Relaxed structures: Ia-3 Gd2O3(110) on Cc Ga2Se3(010)

2 cells of Gd2O3(110) on 4 of Ga2Se3(010), with [001] along [10-1]; the film is strained by +2.6% and +1.1% in the plane and −1.2% along its normal. The learned potential PET-MAD placed the film on the substrate, for up to three pairs of terminations. DFT then relaxed up to 6 Å on each side of the interface, with the rest of the substrate held and the rest of the film rigid, and the same atoms of each slab alone.

The interface (64 Ga, 80 Gd, 120 O and 96 Se atoms), relaxed in r2SCAN+rVV10:
360
Lattice="-8.7997 6.3271 0 -9.0316 -12.6542 0 0 0 53.76" pbc="T T F"
Se -13.489 -7.317 6.693
Se -6.831 -7.317 6.693
Se -8.973 -0.99 6.693
Se -2.316 -0.99 6.693
Se -8.915 -10.363 6.846
Se -11.057 -4.035 6.846
Se -4.399 -4.035 6.846
Se -6.541 2.292 6.846
Ga -11.541 -6.254 7.301
Ga -4.883 -6.254 7.301
Ga -7.025 0.074 7.301
Ga -0.367 0.074 7.301
Se -14.54 -4.092 8.678
Se -7.882 -4.092 8.678
Se -10.024 2.235 8.678
Se -3.367 2.235 8.678
Ga -10.087 -9.674 8.782
Ga -14.409 -6.576 8.762
Ga -7.751 -6.576 8.762
Ga -12.229 -3.347 8.782
Ga -5.571 -3.347 8.782
Ga -9.893 -0.249 8.762
Ga -3.235 -0.249 8.762
Ga -7.713 2.98 8.782
Se -10.116 -7.245 8.967
Se -12.258 -0.918 8.967
Se -5.601 -0.918 8.967
Se -7.743 5.409 8.967
Ga -13.419 -9.49 10.705
Ga -15.561 -3.163 10.705
Ga -8.903 -3.163 10.705
Ga -11.045 3.164 10.705
Se -8.989 -10.542 10.795
Se -13.344 -7.161 10.777
Se -6.686 -7.161 10.777
Se -11.131 -4.215 10.795
Se -4.473 -4.215 10.795
Se -8.828 -0.834 10.777
Se -2.171 -0.834 10.777
Se -6.615 2.112 10.795
Se -14.466 -4.217 12.639
Se -7.808 -4.217 12.639
Se -9.95 2.11 12.639
Se -3.293 2.11 12.639
Ga -10.11 -9.489 12.703
Se -16.639 -7.157 12.659
Se -9.981 -7.157 12.659
Ga -12.251 -3.162 12.703
Ga -5.594 -3.162 12.703
Se -12.123 -0.83 12.659
Se -5.466 -0.83 12.659
Ga -7.736 3.166 12.703
Se -13.479 -7.228 14.521
Se -6.821 -7.228 14.521
Se -8.963 -0.901 14.521
Se -2.306 -0.901 14.521
Ga -11.136 -6.52 14.596
Ga -13.278 -0.192 14.596
Ga -6.62 -0.192 14.596
Ga -8.762 6.135 14.596
Se -9.079 -10.391 14.743
Se -11.221 -4.064 14.743
Se -4.564 -4.064 14.743
Ga -15.536 -3.356 14.668
Ga -8.878 -3.356 14.668
Se -6.705 2.263 14.743
Ga -11.02 2.971 14.668
Ga -4.362 2.971 14.668
Se -12.239 -10.321 16.605
Se -10.066 -7.38 16.625
Ga -14.509 -6.325 16.561
Ga -7.852 -6.325 16.561
Se -14.381 -3.994 16.605
Se -7.723 -3.994 16.605
Se -12.208 -1.053 16.625
Se -5.551 -1.053 16.625
Ga -9.993 0.002 16.561
Ga -3.336 0.002 16.561
Se -9.865 2.333 16.605
Se -7.692 5.274 16.625
Se -8.91 -10.321 18.491
Se -13.395 -7.38 18.471
Se -6.737 -7.38 18.471
Ga -11.181 -6.325 18.535
Ga -4.523 -6.325 18.535
Se -11.052 -3.994 18.491
Se -4.395 -3.994 18.491
Se -8.879 -1.053 18.471
Se -2.222 -1.053 18.471
Ga -6.665 0.002 18.535
Ga -0.007 0.002 18.535
Se -6.537 2.333 18.491
Ga -10.065 -9.683 20.428
Se -14.55 -4.064 20.353
Se -7.892 -4.064 20.353
Ga -12.207 -3.356 20.428
Ga -5.549 -3.356 20.428
Se -10.034 2.263 20.353
Se -3.377 2.263 20.353
Ga -7.691 2.971 20.428
Ga -14.465 -6.52 20.5
Ga -7.807 -6.52 20.5
Ga -9.949 -0.192 20.5
Ga -3.291 -0.192 20.5
Se -10.15 -7.228 20.576
Se -12.292 -0.901 20.576
Se -5.635 -0.901 20.576
Se -7.776 5.426 20.576
Ga -6.781 -9.489 22.393
Se -13.31 -7.157 22.437
Se -6.652 -7.157 22.437
Ga -8.923 -3.162 22.393
Ga -2.265 -3.162 22.393
Se -8.794 -0.83 22.437
Se -2.137 -0.83 22.437
Ga -4.407 3.166 22.393
Se -8.995 -10.544 22.457
Se -11.137 -4.217 22.457
Se -4.479 -4.217 22.457
Se -6.621 2.11 22.457
Se -7.643 5.489 24.188
Se -10 -7.166 24.258
Se -14.462 -4.225 24.305
Se -7.812 -4.213 24.305
Ga -5.612 -3.145 24.345
Se -12.088 -0.873 24.303
Se -5.527 -0.83 24.288
Se -9.932 2.101 24.288
Se -3.306 2.125 24.336
Ga -10.121 -9.48 24.355
Ga -12.221 -3.195 24.408
Ga -7.703 3.173 24.372
Se -6.856 -7.162 26.249
Ga -15.586 -3.252 26.228
Ga -6.714 -0.285 26.242
Ga -13.291 -0.244 26.196
Ga -11.075 3.096 26.166
Ga -8.72 6.103 26.164
Se -13.404 -7.173 26.32
Ga -10.995 -6.609 26.3
Ga -8.846 -3.264 26.308
Se -2.328 -0.807 26.258
Ga -4.392 3.051 26.326
Se -9.075 -10.421 26.378
Se -11.146 -4.131 26.437
Se -4.539 -4.085 26.381
Se -6.687 2.218 26.388
Se -9.009 -0.903 26.634
Se -9.8 2.476 28.113
Se -7.7 5.199 28.113
Se -7.616 -4.06 28.201
Se -14.405 -3.901 28.168
Se -10.025 -7.454 28.329
Ga -14.688 -6.268 28.299
Se -12.428 -1.105 28.323
Se -5.679 -1.084 28.253
Ga -3.607 -0.035 28.303
Se -3.245 2.314 28.309
Ga -7.895 -6.393 28.443
Ga -11.03 0.655 28.79
O -13.962 -6.709 29.917
O -2.931 -0.585 29.945
O -7.017 -6.966 29.996
O -11.876 -3.733 30.237
O -4.882 -3.689 30.227
Gd -9.721 -3.152 30.207
Gd -0.671 -0.04 30.25
Gd -7.451 -9.31 30.428
Gd -11.718 -5.99 30.439
Gd -7.272 0.267 30.443
Gd -2.847 -2.876 30.465
O -11.398 1.064 30.538
O -6.649 2.375 30.507
Gd -13.864 -8.984 30.629
Gd -5.04 -5.809 30.581
O -16.685 -5.124 30.645
O -7.878 -1.92 30.764
O -9.594 -5.203 30.86
O -11.79 -8.134 30.978
O -9.542 4.302 30.993
Gd -14.98 -5.835 31.948
Gd -6.113 -2.691 31.857
O -8.759 -8.511 32.009
O -8.68 0.976 32.041
O -1.496 0.951 32.038
O -14.902 -3.395 32.063
O -10.428 -2.185 32.101
O -5.931 -0.294 32.09
Gd -8.204 -6.265 32.183
Gd -12.586 -3.062 32.184
Gd -3.652 0.107 32.212
Gd -7.981 3.196 32.151
O -15.093 -8.085 32.328
O -6.289 -5.028 32.299
O -12.978 -0.754 32.25
O -4.035 2.335 32.323
O -12.766 -5.442 32.378
O -3.757 -2.234 32.353
Gd -10.89 -9.413 32.458
Gd -10.72 0.016 32.48
O -16.153 -5.472 33.846
O -9.421 -5.246 33.792
O -9.298 4.279 33.835
Gd -7.552 -9.422 33.873
O -7.224 -2.338 33.861
Gd -7.412 0.042 33.854
O -11.828 1.367 33.976
O -11.953 -8.135 34.051
Gd -5.122 -6.051 34.079
Gd -9.488 -2.927 34.065
Gd -0.578 0.245 34.075
Gd -4.989 3.441 34.096
O -7.185 -7.154 34.166
O -7.059 2.335 34.158
Gd -11.604 -5.859 34.309
O -11.737 -3.48 34.314
Gd -2.654 -2.679 34.311
O -2.844 -0.283 34.289
O -9.668 -10.066 34.398
O -9.562 -0.587 34.394
Gd -8.265 -5.841 35.721
Gd -8.149 3.65 35.721
O -15.237 -3.467 35.792
O -12.805 -0.827 35.788
O -6.321 -0.304 35.792
O -3.889 2.337 35.788
O -14.973 -8.141 35.89
Gd -15.358 -5.866 35.949
O -6.057 -4.977 35.89
Gd -6.442 -2.703 35.949
Gd -10.984 -9.011 35.952
O -13.078 -5.502 36.006
O -4.162 -2.338 36.006
Gd -10.868 0.48 35.952
O -10.358 -6.766 36.113
O -8.642 -3.597 36.105
O -10.242 2.725 36.113
O -8.526 5.894 36.105
Gd -12.986 -3.104 36.177
Gd -4.07 0.06 36.177
O -9.566 -9.901 37.51
O -9.45 -0.41 37.51
O -7.524 -6.897 37.601
Gd -5.239 -6.281 37.595
O -7.408 2.594 37.601
Gd -5.123 3.21 37.595
O -11.396 -3.727 37.724
O -2.48 -0.563 37.724
Gd -7.351 -9.218 37.823
Gd -11.749 -6.054 37.821
Gd -2.834 -2.89 37.821
Gd -7.235 0.272 37.823
O -12.106 -8.383 37.92
O -11.99 1.107 37.92
Gd -9.463 -12.156 38.048
O -15.978 -5.213 38.043
Gd -9.347 -2.666 38.048
O -7.062 -2.05 38.043
O -13.936 -2.21 38.135
O -5.02 0.953 38.135
Gd -10.517 -9.007 39.466
O -5.941 -5.351 39.538
O -13.14 -5.345 39.531
O -4.224 -2.182 39.531
Gd -10.401 0.484 39.466
O -5.825 4.14 39.538
O -10.419 -6.61 39.637
O -10.303 2.881 39.637
Gd -8.142 -6.244 39.697
Gd -12.515 -3.099 39.692
Gd -3.6 0.065 39.692
Gd -8.026 3.246 39.697
O -8.526 -3.97 39.753
O -8.411 5.521 39.753
O -10.697 -11.283 39.856
O -8.262 -8.644 39.851
Gd -15.234 -6.27 39.924
Gd -6.319 -3.106 39.924
O -10.581 -1.792 39.856
O -8.146 0.846 39.851
O -11.762 -8.65 41.34
Gd -11.924 -6.258 41.334
Gd -3.009 -3.094 41.334
O -13.801 -2.044 41.256
O -11.646 0.841 41.34
O -4.885 1.12 41.256
O -16.33 -4.969 41.475
O -7.415 -1.805 41.475
Gd -5.09 -6.057 41.566
Gd -9.493 -2.891 41.566
Gd -0.578 0.272 41.566
Gd -4.974 3.434 41.566
O -11.569 -3.979 41.656
O -2.653 -0.815 41.656
Gd -7.173 -9.016 41.796
O -7.335 -6.624 41.794
Gd -7.057 0.475 41.796
O -7.219 2.867 41.794
O -14.096 -6.903 41.877
O -5.181 -3.739 41.877
O -10.784 -6.636 43.219
O -8.376 -4.019 43.214
Gd -12.681 -2.66 43.16
Gd -3.766 0.503 43.16
O -10.668 2.854 43.219
O -8.26 5.472 43.214
O -10.546 -11.281 43.33
O -10.43 -1.79 43.33
Gd -10.943 -9.032 43.365
O -8.69 -8.656 43.431
Gd -15.371 -5.817 43.377
Gd -6.456 -2.653 43.377
Gd -10.827 0.459 43.365
O -8.574 0.834 43.431
O -14.762 -3.587 43.534
O -5.847 -0.423 43.534
Gd -8.587 -6.297 43.569
O -13.062 -0.409 43.567
O -4.146 2.755 43.567
Gd -8.471 3.194 43.569
O -13.898 -6.675 44.923
O -11.86 -3.781 44.918
O -4.983 -3.511 44.923
O -2.944 -0.617 44.918
Gd -9.575 -3.133 45.011
Gd -0.659 0.031 45.011
O -6.992 -6.938 45.149
O -6.877 2.552 45.149
Gd -7.376 -9.285 45.329
Gd -11.708 -6.06 45.282
O -16.495 -5.235 45.3
Gd -2.792 -2.897 45.282
O -7.58 -2.071 45.3
Gd -7.26 0.206 45.329
O -11.565 -8.378 45.44
O -11.449 1.113 45.44
Gd -13.874 -9.002 45.551
Gd -4.959 -5.838 45.551
O -9.487 -5.395 45.599
O -9.371 4.096 45.599
Gd -14.762 -5.829 46.744
O -14.665 -3.542 46.745
Gd -5.846 -2.666 46.744
O -5.749 -0.378 46.745
O -10.353 -2.173 46.818
O -1.438 0.991 46.818
O -8.864 -8.427 46.903
Gd -8.06 -6.312 46.884
Gd -12.55 -3.127 46.882
Gd -3.635 0.037 46.882
O -8.748 1.064 46.903
Gd -7.944 3.179 46.884
O -12.792 -0.829 46.997
O -3.876 2.334 46.997
Gd -10.805 -9.601 47.053
O -15.368 -7.997 47.07
O -6.452 -4.833 47.07
Gd -10.69 -0.11 47.053
O -12.612 -5.387 47.167
O -3.696 -2.224 47.167

The strained slab of Ia-3 Gd2O3(110) alone (80 Gd and 120 O atoms), relaxed in r2SCAN+rVV10:
200
Lattice="-8.7997 6.3271 0 -9.0316 -12.6542 0 0 0 30.24" pbc="T T F"
O -13.909 -6.744 6.524
O -4.994 -3.581 6.525
O -11.879 -3.716 6.595
O -2.963 -0.552 6.595
Gd -9.718 -3.211 6.724
Gd -0.802 -0.048 6.724
O -6.718 -7.114 6.798
O -6.602 2.376 6.798
Gd -7.391 -9.206 6.926
Gd -11.84 -6.045 6.903
O -16.717 -5.107 6.872
Gd -2.924 -2.882 6.903
O -7.801 -1.943 6.872
Gd -7.275 0.285 6.926
Gd -13.864 -8.897 7.064
O -11.618 -8.287 7.113
Gd -4.948 -5.734 7.064
O -11.502 1.203 7.113
O -9.56 -5.285 7.173
O -9.444 4.206 7.173
Gd -15.026 -5.849 8.248
Gd -6.11 -2.685 8.248
O -8.735 -8.528 8.448
O -8.619 0.963 8.448
Gd -8.097 -6.281 8.536
O -14.882 -3.47 8.524
O -10.375 -2.225 8.515
O -5.966 -0.307 8.524
O -1.459 0.938 8.515
Gd -7.981 3.21 8.536
Gd -12.585 -3.068 8.615
Gd -3.669 0.096 8.615
O -12.923 -0.799 8.733
O -4.007 2.365 8.733
Gd -10.875 -9.422 8.847
O -15.113 -8.121 8.754
O -12.74 -5.454 8.804
O -6.197 -4.957 8.754
O -3.825 -2.29 8.804
Gd -10.759 0.069 8.847
O -9.402 -5.228 10.191
O -9.286 4.263 10.191
Gd -7.541 -9.45 10.31
O -16.167 -5.492 10.265
O -7.252 -2.328 10.265
Gd -7.425 0.041 10.31
O -11.933 -8.132 10.424
O -11.817 1.359 10.424
Gd -5.098 -6.064 10.511
Gd -9.491 -2.919 10.526
Gd -0.575 0.245 10.526
Gd -4.982 3.427 10.511
O -7.167 -7.159 10.575
O -7.051 2.332 10.575
Gd -11.572 -5.858 10.728
O -11.743 -3.482 10.727
Gd -2.657 -2.695 10.728
O -2.828 -0.318 10.727
O -9.668 -10.068 10.818
O -9.552 -0.577 10.818
Gd -8.252 -5.853 12.139
Gd -8.136 3.637 12.139
O -15.224 -3.48 12.211
O -12.792 -0.839 12.206
O -6.308 -0.316 12.211
O -3.876 2.324 12.206
O -14.96 -8.153 12.309
O -6.044 -4.99 12.309
Gd -10.972 -9.024 12.371
Gd -15.345 -5.879 12.368
O -13.065 -5.515 12.425
Gd -6.429 -2.715 12.368
O -4.149 -2.351 12.425
Gd -10.856 0.467 12.371
O -10.345 -6.778 12.532
O -8.629 -3.609 12.524
O -10.229 2.712 12.532
O -8.513 5.881 12.524
Gd -12.973 -3.117 12.596
Gd -4.057 0.047 12.596
O -9.553 -9.914 13.928
O -9.437 -0.423 13.928
O -7.511 -6.909 14.02
Gd -5.226 -6.294 14.014
O -7.395 2.581 14.02
Gd -5.11 3.197 14.014
O -11.383 -3.739 14.143
O -2.467 -0.576 14.143
Gd -7.338 -9.231 14.241
Gd -11.736 -6.067 14.24
Gd -2.821 -2.903 14.24
Gd -7.223 0.26 14.241
O -12.093 -8.396 14.339
O -11.977 1.095 14.339
Gd -9.45 -12.169 14.467
O -15.965 -5.226 14.462
Gd -9.334 -2.678 14.467
O -7.049 -2.063 14.462
O -13.923 -2.223 14.553
O -5.007 0.941 14.553
Gd -10.504 -9.019 15.885
O -13.127 -5.358 15.949
O -4.212 -2.194 15.949
Gd -10.388 0.471 15.885
O -5.928 -5.363 15.957
O -5.812 4.127 15.957
O -10.406 -6.622 16.056
Gd -8.13 -6.257 16.115
Gd -12.502 -3.112 16.11
Gd -3.587 0.052 16.11
O -10.29 2.868 16.056
Gd -8.014 3.234 16.115
O -8.514 -3.983 16.172
O -8.398 5.508 16.172
O -10.684 -11.295 16.275
O -8.249 -8.657 16.27
Gd -15.221 -6.283 16.342
Gd -6.306 -3.119 16.342
O -10.569 -1.805 16.275
O -8.133 0.834 16.27
O -13.788 -2.056 17.674
O -4.872 1.107 17.674
O -11.749 -8.662 17.758
Gd -11.912 -6.27 17.753
Gd -2.996 -3.107 17.753
O -11.633 0.828 17.758
O -16.317 -4.981 17.894
O -7.402 -1.818 17.894
Gd -5.077 -6.069 17.984
Gd -9.481 -2.904 17.985
Gd -0.565 0.26 17.985
Gd -4.961 3.421 17.984
O -11.556 -3.991 18.075
O -2.64 -0.828 18.075
Gd -7.161 -9.028 18.215
O -7.322 -6.636 18.213
Gd -7.045 0.462 18.215
O -7.206 2.854 18.213
O -14.083 -6.916 18.296
O -5.168 -3.752 18.296
O -10.771 -6.649 19.638
O -8.363 -4.031 19.632
Gd -12.668 -2.673 19.578
Gd -3.753 0.491 19.578
O -10.655 2.842 19.638
O -8.247 5.46 19.632
O -10.533 -11.293 19.748
O -10.417 -1.803 19.748
Gd -10.93 -9.045 19.783
O -8.677 -8.669 19.849
Gd -15.359 -5.829 19.796
Gd -6.443 -2.666 19.796
Gd -10.814 0.446 19.783
O -8.561 0.822 19.849
Gd -8.574 -6.309 19.987
O -14.749 -3.599 19.952
O -13.049 -0.422 19.986
O -5.834 -0.436 19.952
O -4.133 2.742 19.986
Gd -8.458 3.181 19.987
O -13.885 -6.687 21.342
O -11.847 -3.793 21.336
O -4.97 -3.524 21.342
O -2.931 -0.63 21.336
Gd -9.562 -3.145 21.43
Gd -0.646 0.018 21.43
O -6.979 -6.951 21.567
O -6.864 2.54 21.567
Gd -7.363 -9.298 21.748
Gd -11.695 -6.073 21.701
O -16.483 -5.248 21.719
Gd -2.779 -2.909 21.701
O -7.567 -2.084 21.719
Gd -7.247 0.193 21.748
O -11.553 -8.39 21.859
O -11.437 1.1 21.859
Gd -13.861 -9.014 21.969
Gd -4.946 -5.851 21.969
O -9.474 -5.407 22.018
O -9.358 4.083 22.018
Gd -14.749 -5.842 23.162
O -14.652 -3.554 23.163
Gd -5.833 -2.678 23.162
O -10.34 -2.185 23.236
O -5.736 -0.391 23.163
O -1.425 0.978 23.236
O -8.851 -8.44 23.321
Gd -8.047 -6.324 23.303
Gd -12.537 -3.14 23.3
Gd -3.622 0.024 23.3
O -8.735 1.051 23.321
Gd -7.931 3.166 23.303
O -12.779 -0.842 23.416
O -3.863 2.322 23.416
Gd -10.793 -9.613 23.472
O -15.355 -8.009 23.489
O -6.439 -4.846 23.489
Gd -10.677 -0.123 23.472
O -12.599 -5.4 23.586
O -3.683 -2.236 23.586
